Relaxed surfaces of Ti2AlN (P63/mmc)

Miller indices refer to the conventional cell with roughly a = 3.0 Å, c = 13.6 Å. A slab's termination, or an adsorbate's site, needn't be the most stable one. Unless it was free, the lattice is the bulk crystal's, which may come from another functional.

A (0001) slab with F added as an adsorbate (Al14FN14Ti28), relaxed in r2SCAN with the first 28 atoms held:
57
Lattice="-1.4882 7.7328 0 -7.4409 2.5776 0 0 0 26.0819" pbc="T T F"
Al -1.488 0.859 6.101
Al -5.953 3.437 6.101
Al -2.976 3.437 6.101
Al -7.441 6.014 6.101
Al -4.465 6.014 6.101
Al -1.488 6.014 6.101
Al -5.953 8.592 6.101
Ti -2.976 1.718 8.325
Ti -7.441 4.296 8.325
Ti -4.465 4.296 8.325
Ti -1.488 4.296 8.325
Ti -5.953 6.874 8.325
Ti -2.976 6.874 8.325
Ti -7.441 9.451 8.325
N 0 0 9.505
N -4.465 2.578 9.505
N -1.488 2.578 9.505
N -5.953 5.155 9.505
N -2.976 5.155 9.505
N -7.441 7.733 9.505
N -4.465 7.733 9.505
Ti -1.488 0.859 10.671
Ti -5.953 3.437 10.671
Ti -2.976 3.437 10.671
Ti -7.441 6.014 10.671
Ti -4.465 6.014 10.671
Ti -1.488 6.014 10.671
Ti -5.953 8.592 10.671
Al -2.975 1.718 12.898
Al -7.437 4.292 12.9
Al -4.471 4.292 12.9
Al -1.489 4.295 12.901
Al -5.955 6.874 12.898
Al -2.978 6.87 12.898
Al -7.442 9.456 12.9
Ti -1.479 0.856 15.139
Ti -2.984 3.435 15.145
Ti -7.44 6.007 15.145
Ti -4.473 6.003 15.139
Ti -1.487 6.017 15.145
Ti -5.959 8.6 15.139
Ti -5.955 3.435 15.157
N -4.469 2.578 16.334
N -1.497 2.583 16.297
N -5.956 5.15 16.334
N -2.969 5.155 16.297
N -7.446 7.722 16.297
N -4.467 7.731 16.288
N -1.487 7.731 16.334
Ti -2.949 1.701 17.423
Ti -1.49 4.294 17.429
Ti -5.956 6.904 17.423
Ti -3.006 6.854 17.423
Ti -7.458 4.303 17.464
Ti -4.451 4.302 17.464
Ti -7.444 9.432 17.464
F -5.954 3.434 18.681

A (0001) slab with F added as an adsorbate (Al14FN14Ti28), relaxed in r2SCAN with the first 28 atoms held:
57
Lattice="-1.4882 7.7328 0 -7.4409 2.5776 0 0 0 26.0819" pbc="T T F"
Al -1.488 0.859 6.101
Al -5.953 3.437 6.101
Al -2.976 3.437 6.101
Al -7.441 6.014 6.101
Al -4.465 6.014 6.101
Al -1.488 6.014 6.101
Al -5.953 8.592 6.101
Ti -2.976 1.718 8.325
Ti -7.441 4.296 8.325
Ti -4.465 4.296 8.325
Ti -1.488 4.296 8.325
Ti -5.953 6.874 8.325
Ti -2.976 6.874 8.325
Ti -7.441 9.451 8.325
N 0 0 9.505
N -4.465 2.578 9.505
N -1.488 2.578 9.505
N -5.953 5.155 9.505
N -2.976 5.155 9.505
N -7.441 7.733 9.505
N -4.465 7.733 9.505
Ti -1.488 0.859 10.671
Ti -5.953 3.437 10.671
Ti -2.976 3.437 10.671
Ti -7.441 6.014 10.671
Ti -4.465 6.014 10.671
Ti -1.488 6.014 10.671
Ti -5.953 8.592 10.671
Al -2.981 1.716 12.898
Al -7.442 4.298 12.899
Al -4.464 4.301 12.898
Al -1.484 4.293 12.898
Al -5.953 6.874 12.903
Al -2.977 6.871 12.899
Al -7.439 9.452 12.899
Ti -1.5 0.864 15.142
Ti -5.943 3.445 15.142
Ti -2.976 3.437 15.139
Ti -1.486 6.002 15.142
Ti -7.437 6.007 15.159
Ti -4.46 6.022 15.159
Ti -5.961 8.592 15.159
N 0 0 16.234
N -4.473 2.579 16.311
N -1.485 2.57 16.311
N -5.951 5.154 16.322
N -2.971 5.162 16.311
N -7.443 7.732 16.322
N -4.464 7.735 16.322
Ti -3.009 1.738 17.427
Ti -4.431 4.314 17.427
Ti -1.489 4.258 17.427
Ti -5.953 6.874 17.444
Ti -7.435 4.253 17.479
Ti -2.942 6.9 17.479
Ti -7.481 9.467 17.479
F 0 0 18.777
